Relaxed crystal structures

Th4SbTe3 (P4/mmm), relaxed in r2SCAN:
{"group": "P4/mmm", "cell": {"a": 3.863, "c": 15.457}, "sites": [["Th", "2g", 0, 0, 0.1212], ["Th", "2g", 0, 0, 0.3744], ["Sb", "1c", 0.5, 0.5, 0], ["Te", "1d", 0.5, 0.5, 0.5], ["Te", "2h", 0.5, 0.5, 0.2515]]}

Pr4Te3Se (R-3m), relaxed in r2SCAN:
{"group": "R-3m", "cell": {"a": 4.457, "c": 44.056}, "sites": [["Pr", "6c", 0, 0, 0.1314], ["Pr", "6c", 0, 0, 0.3746], ["Te", "3a", 0, 0, 0], ["Te", "6c", 0, 0, 0.2472], ["Se", "3b", 0, 0, 0.5]]}

Dy4SnTe3 (I4/mmm), relaxed in r2SCAN:
{"group": "I4/mmm", "cell": {"a": 6.152, "c": 12.382}, "sites": [["Dy", "4c", 0, 0.5, 0], ["Dy", "4e", 0, 0, 0.2415], ["Sn", "2a", 0, 0, 0], ["Te", "2b", 0, 0, 0.5], ["Te", "4d", 0, 0.5, 0.25]]}

Nd4PTe3 (Cmmm), relaxed in r2SCAN:
{"group": "Cmmm", "cell": {"a": 8.976, "b": 12.54, "c": 4.359}, "sites": [["Nd", "4g", 0.2816, 0, 0], ["Nd", "4j", 0, 0.2708, 0.5], ["P", "2c", 0.5, 0, 0.5], ["Te", "2d", 0, 0, 0.5], ["Te", "4e", 0.25, 0.25, 0]]}

Er4SiTe3 (Cmmm), relaxed in r2SCAN:
{"group": "Cmmm", "cell": {"a": 8.609, "b": 12.068, "c": 4.224}, "sites": [["Er", "4g", 0.2797, 0, 0], ["Er", "4j", 0, 0.2689, 0.5], ["Si", "2c", 0.5, 0, 0.5], ["Te", "2d", 0, 0, 0.5], ["Te", "4e", 0.25, 0.25, 0]]}

PbDy4Te3 (Cmmm), relaxed in r2SCAN:
{"group": "Cmmm", "cell": {"a": 8.736, "b": 12.355, "c": 4.38}, "sites": [["Pb", "2a", 0, 0, 0], ["Dy", "4h", 0.2412, 0, 0.5], ["Dy", "4i", 0, 0.2449, 0], ["Te", "2b", 0.5, 0, 0], ["Te", "4f", 0.25, 0.25, 0.5]]}

Tb4PTe3 (Cmmm), relaxed in r2SCAN:
{"group": "Cmmm", "cell": {"a": 8.705, "b": 12.162, "c": 4.217}, "sites": [["Tb", "4g", 0.2846, 0, 0], ["Tb", "4j", 0, 0.2732, 0.5], ["P", "2c", 0.5, 0, 0.5], ["Te", "2d", 0, 0, 0.5], ["Te", "4e", 0.25, 0.25, 0]]}

PbNd4Te3 (I4/mmm), relaxed in r2SCAN:
{"group": "I4/mmm", "cell": {"a": 6.387, "c": 12.819}, "sites": [["Pb", "2a", 0, 0, 0], ["Nd", "4c", 0, 0.5, 0], ["Nd", "4e", 0, 0, 0.2452], ["Te", "2b", 0, 0, 0.5], ["Te", "4d", 0, 0.5, 0.25]]}

PbNd4Te3 (Cmmm), relaxed in r2SCAN:
{"group": "Cmmm", "cell": {"a": 9.044, "b": 12.8, "c": 4.531}, "sites": [["Pb", "2a", 0, 0, 0], ["Nd", "4h", 0.2429, 0, 0.5], ["Nd", "4i", 0, 0.2456, 0], ["Te", "2b", 0.5, 0, 0], ["Te", "4f", 0.25, 0.25, 0.5]]}

Pr4SbTe3 (I4/mmm), relaxed in r2SCAN:
{"group": "I4/mmm", "cell": {"a": 6.422, "c": 12.874}, "sites": [["Pr", "4c", 0, 0.5, 0], ["Pr", "4e", 0, 0, 0.2418], ["Sb", "2a", 0, 0, 0], ["Te", "2b", 0, 0, 0.5], ["Te", "4d", 0, 0.5, 0.25]]}

Pr4Te3I (I4/mmm), relaxed in r2SCAN:
{"group": "I4/mmm", "cell": {"a": 6.408, "c": 12.864}, "sites": [["Pr", "4c", 0, 0.5, 0], ["Pr", "4e", 0, 0, 0.2563], ["I", "2a", 0, 0, 0], ["Te", "2b", 0, 0, 0.5], ["Te", "4d", 0, 0.5, 0.25]]}

In4SbTe3 (I4/mmm), relaxed in r2SCAN:
{"group": "I4/mmm", "cell": {"a": 6.18, "c": 12.391}, "sites": [["In", "4c", 0, 0.5, 0], ["In", "4e", 0, 0, 0.2452], ["Sb", "2a", 0, 0, 0], ["Te", "2b", 0, 0, 0.5], ["Te", "4d", 0, 0.5, 0.25]]}
